Relaxed crystal structures

Ru2O5 (C2/c), relaxed in PBE0:
{"group": "C2/c", "cell": {"a": 12.201, "b": 4.703, "c": 5.266, "beta": 102.44}, "sites": [["Ru", "8f", 0.1413, 0.2569, 0.2842], ["O", "4e", 0, 0.0951, 0.25], ["O", "8f", 0.1036, 0.4342, 0.9691], ["O", "8f", 0.2985, 0.4201, 0.3681]]}

LuRuO3 (Pnma), relaxed in r2SCAN:
{"group": "Pnma", "cell": {"a": 5.819, "b": 7.443, "c": 5.123}, "sites": [["Lu", "4c", 0.0813, 0.25, 0.9677], ["Ru", "4b", 0, 0, 0.5], ["O", "4c", 0.4343, 0.25, 0.1406], ["O", "8d", 0.3148, 0.0623, 0.6752]]}

LuRuO4 (Pca21), relaxed in r2SCAN:
{"group": "Pca2_1", "cell": {"a": 5.418, "b": 4.927, "c": 10.432}, "sites": [["Lu", "4a", 0.1176, 0.2213, 0], ["Ru", "4a", 0.1973, 0.743, 0.2317], ["O", "4a", 0.042, 0.5022, 0.8047], ["O", "4a", 0.0735, 0.0353, 0.6482], ["O", "4a", 0.1706, 0.9592, 0.3784], ["O", "4a", 0.2361, 0.5876, 0.5691]]}

LuRuO4 (P21/c), relaxed in r2SCAN:
{"group": "P2_1/c", "cell": {"a": 7.408, "b": 5.214, "c": 7.298, "beta": 98.73}, "sites": [["Lu", "4e", 0.3473, 0.7823, 0.1108], ["Ru", "4e", 0.163, 0.2709, 0.3041], ["O", "4e", 0.1705, 0.1255, 0.0584], ["O", "4e", 0.0659, 0.6025, 0.1945], ["O", "4e", 0.3922, 0.4796, 0.324], ["O", "4e", 0.3127, -0.0127, 0.3825]]}

BaRuO4 (Pnma), relaxed in PBEsol:
{"group": "Pnma", "cell": {"a": 7.109, "b": 5.874, "c": 9.153}, "sites": [["Ba", "4c", 0.1852, 0.25, 0.1137], ["Ru", "4c", 0.0669, 0.25, 0.7413], ["O", "4c", 0.9747, 0.25, 0.5653], ["O", "4c", 0.3243, 0.25, 0.66], ["O", "8d", 0.1225, 0.9866, 0.8291]]}

LuRuO4 (P21/c), relaxed in r2SCAN:
{"group": "P2_1/c", "cell": {"a": 10.551, "b": 4.914, "c": 5.465, "beta": 93.68}, "sites": [["Lu", "4e", 0.258, 0.4847, 0.8544], ["Ru", "2a", 0, 0, 0], ["Ru", "2b", 0.5, 0, 0], ["O", "4e", 0.3444, 0.8243, 0.0333], ["O", "4e", 0.423, 0.2812, 0.2163], ["O", "4e", 0.1537, 0.1943, 0.0379], ["O", "4e", 0.0762, 0.7309, 0.7702]]}
